Relaxed crystal structures

NaLa2(CO3)3F (P-6m2), relaxed in r2SCAN:
{"group": "P-6m2", "cell": {"a": 5.099, "c": 8.657}, "sites": [["Na", "1a", 0, 0, 0], ["La", "2h", "1/3", "2/3", 0.2749], ["C", "1b", 0, 0, 0.5], ["C", "2i", "2/3", "1/3", 0.1938], ["O", "3k", 0.1456, 0.8544, 0.5], ["O", "6n", 0.8119, 0.1881, 0.1964], ["F", "1c", "1/3", "2/3", 0]]}

LiC3O6(PF6) (R-3), relaxed in r2SCAN:
{"group": "R-3", "cell": {"a": 8.868, "c": 10.081}, "sites": [["Li", "3a", 0, 0, 0], ["P", "3b", 0, 0, 0.5], ["C", "9d", 0.5, 0, 0.5], ["O", "18f", 0.2096, 0.1536, 0.1173], ["F", "18f", 0.135, 0.1604, 0.5927]]}

LiC2O4(BF4) (Cm), relaxed in r2SCAN:
{"group": "Cm", "cell": {"a": 6.179, "b": 14.111, "c": 4.647, "beta": 131.49}, "sites": [["Li", "2a", 0, 0, 0], ["B", "2a", 0.3682, 0, 0.7454], ["C", "4b", 0.3072, 0.326, 0.4281], ["O", "4b", 0.287, 0.2738, 0.2193], ["O", "4b", 0.3245, 0.3777, 0.637], ["F", "2a", 0.3099, 0, 0.9897], ["F", "2a", 0.6692, 0, 0.9721], ["F", "4b", 0.2449, 0.0798, 0.5064]]}

LiBe(CO3)F (R3), relaxed in r2SCAN:
{"group": "R3", "cell": {"a": 4.523, "c": 14.114}, "sites": [["C", "3a", 0, 0, 0], ["Be", "3a", 0, 0, 0.3735], ["F", "3a", 0, 0, 0.4795], ["Li", "3a", 0, 0, 0.6046], ["O", "9b", 0.266, 0.2976, -0.0014]]}

Be2(CO3)F2 (Cmm2), relaxed in r2SCAN:
{"group": "Cmm2", "cell": {"a": 9.042, "b": 5.058, "c": 4.288}, "sites": [["C", "2a", 0, 0, 0], ["O", "2a", 0, 0, 0.3092], ["Be", "4d", 0.16, 0, 0.5008], ["O", "4d", 0.1239, 0, 0.8661], ["F", "4c", 0.25, 0.25, 0.4188]]}

Be2(CO3)F2 (Pba2), relaxed in r2SCAN:
{"group": "Pba2", "cell": {"a": 4.704, "b": 8.539, "c": 4.284}, "sites": [["Be", "4c", 0.1128, 0.1571, 0], ["C", "2a", 0, 0, 0.5002], ["O", "2a", 0, 0, 0.1905], ["O", "4c", 0.0894, 0.1216, 0.634], ["F", "4c", 0.074, 0.6975, 0.0765]]}
